Relaxed crystal structures

MgAl2WN4 (P63/mmc), relaxed in HSE06:
{"group": "P6_3/mmc", "cell": {"a": 2.968, "c": 21.037}, "sites": [["Mg", "2a", 0, 0, 0], ["W", "2b", 0, 0, 0.25], ["Al", "4f", "1/3", "2/3", 0.1072], ["N", "4f", "1/3", "2/3", 0.1919], ["N", "4f", "2/3", "1/3", 0.0667]]}

KMgAlP2 (P3m1), relaxed in HSE06:
{"group": "P3m1", "cell": {"a": 4.139, "c": 7.863}, "sites": [["K", "1a", 0, 0, 0], ["P", "1b", "1/3", "2/3", 0.3003], ["Al", "1c", "2/3", "1/3", 0.4022], ["Mg", "1b", "1/3", "2/3", 0.6376], ["P", "1c", "2/3", "1/3", 0.707]]}

MgAlCH (R-3m), relaxed in HSE06:
{"group": "R-3m", "cell": {"a": 3.363, "c": 25.598}, "sites": [["Mg", "6c", 0, 0, 0.1126], ["C", "6c", 0, 0, 0.3851], ["Al", "6c", 0, 0, 0.7005], ["H", "6c", 0, 0, 0.8068]]}

KMgAl2P3 (P63mc), relaxed in HSE06:
{"group": "P6_3mc", "cell": {"a": 4.057, "c": 22.123}, "sites": [["K", "2a", 0, 0, 0], ["P", "2b", "1/3", "2/3", 0.1067], ["Al", "2b", "2/3", "1/3", 0.1394], ["P", "2b", "2/3", "1/3", 0.2475], ["Mg", "2b", "1/3", "2/3", 0.2608], ["Al", "2b", "2/3", "1/3", 0.3554], ["P", "2b", "1/3", "2/3", 0.3888]]}

SrMg3Al2Si2O10F2 (C2), relaxed in HSE06:
{"group": "C2", "cell": {"a": 5.255, "b": 9.101, "c": 9.968, "beta": 100.17}, "sites": [["Sr", "2a", 0, 0, 0], ["Mg", "2b", 0, 0.4982, 0.5], ["Mg", "2b", 0, 0.8335, 0.5], ["Mg", "2b", 0, 0.1731, 0.5], ["Si", "4c", 0.571, 0.166, 0.2147], ["Al", "4c", 0.5746, 0.8329, 0.22], ["O", "4c", 0.8356, 0.2018, 0.1553], ["O", "4c", 0.8557, 0.7899, 0.1531], ["O", "4c", 0.4633, 0.0062, 0.154], ["O", "4c", 0.6234, 0.1665, 0.3802], ["O", "4c", 0.6364, 0.8341, 0.3944], ["F", "4c", 0.1326, 0.0053, 0.4003]]}

BaMg3Al2Si2O10F2 (C2), relaxed in HSE06:
{"group": "C2", "cell": {"a": 5.318, "b": 9.21, "c": 10.18, "beta": 100.09}, "sites": [["Ba", "2a", 0, 0.0004, 0], ["Mg", "2b", 0, 0.4982, 0.5], ["Mg", "2b", 0, 0.8334, 0.5], ["Mg", "2b", 0, 0.1734, 0.5], ["Si", "4c", 0.5734, 0.1659, 0.2216], ["Al", "4c", 0.5776, 0.8329, 0.2274], ["O", "4c", 0.8267, 0.2147, 0.1625], ["O", "4c", 0.8446, 0.7775, 0.1598], ["O", "4c", 0.491, 0.0056, 0.1607], ["O", "4c", 0.6243, 0.1663, 0.3837], ["O", "4c", 0.6384, 0.8343, 0.3983], ["F", "4c", 0.1327, 0.0057, 0.4022]]}

KMgAlP2 (P2/m), relaxed in HSE06:
{"group": "P2/m", "cell": {"a": 7.236, "b": 4.088, "c": 7.89, "beta": 89.76}, "sites": [["K", "1a", 0, 0, 0], ["K", "1e", 0.5, 0.5, 0], ["Al", "2n", 0.1642, 0.5, 0.3853], ["Mg", "2m", 0.6649, 0, 0.3765], ["P", "2m", 0.3212, 0, 0.2912], ["P", "2n", 0.8484, 0.5, 0.3039]]}

RbMgAlP2 (P2/m), relaxed in HSE06:
{"group": "P2/m", "cell": {"a": 7.266, "b": 4.104, "c": 8.216, "beta": 89.85}, "sites": [["Rb", "1a", 0, 0, 0], ["Rb", "1e", 0.5, 0.5, 0], ["Al", "2n", 0.164, 0.5, 0.3894], ["Mg", "2m", 0.6649, 0, 0.3815], ["P", "2m", 0.321, 0, 0.2998], ["P", "2n", 0.8483, 0.5, 0.3121]]}

KMgAlAs2 (P2/m), relaxed in HSE06:
{"group": "P2/m", "cell": {"a": 7.451, "b": 4.224, "c": 8.084, "beta": 89.84}, "sites": [["K", "1a", 0, 0, 0], ["K", "1e", 0.5, 0.5, 0], ["Al", "2n", 0.1646, 0.5, 0.3861], ["Mg", "2m", 0.6656, 0, 0.3793], ["As", "2m", 0.3227, 0, 0.2858], ["As", "2n", 0.8471, 0.5, 0.2987]]}

NaMgAlAs2 (P2/m), relaxed in r2SCAN:
{"group": "P2/m", "cell": {"a": 7.381, "b": 4.18, "c": 7.299, "beta": 89.6}, "sites": [["Na", "1a", 0, 0, 0], ["Na", "1e", 0.5, 0.5, 0], ["Al", "2n", 0.1648, 0.5, 0.375], ["Mg", "2m", 0.6657, 0, 0.3651], ["As", "2m", 0.3236, 0, 0.2626], ["As", "2n", 0.8478, 0.5, 0.275]]}

CsMgAlP2 (Cccm), relaxed in HSE06:
{"group": "Cccm", "cell": {"a": 14.869, "b": 5.976, "c": 5.948}, "sites": [["Al", "4a", 0, 0, 0.25], ["Mg", "4b", 0, 0.5, 0.25], ["Cs", "4f", 0.25, 0.75, 0], ["P", "8l", 0.0897, 0.2256, 0]]}

KMgAlAs2 (Cccm), relaxed in HSE06:
{"group": "Cccm", "cell": {"a": 14.348, "b": 6.005, "c": 6.01}, "sites": [["Al", "4a", 0, 0, 0.25], ["Mg", "4b", 0, 0.5, 0.25], ["K", "4f", 0.25, 0.75, 0], ["As", "8l", 0.1028, 0.2269, 0]]}

KMgAlAs2 (P21/c), relaxed in HSE06:
{"group": "P2_1/a", "cell": {"a": 7.347, "b": 8.566, "c": 8.094, "beta": 89.97}, "sites": [["K", "4e", 0.7564, 0.6241, -0.0024], ["Al", "4e", 0.4215, 0.6309, 0.3878], ["Mg", "4e", 0.4131, 0.1182, 0.3772], ["As", "4e", 0.097, 0.6367, 0.2883], ["As", "4e", 0.0685, 0.1147, 0.297]]}
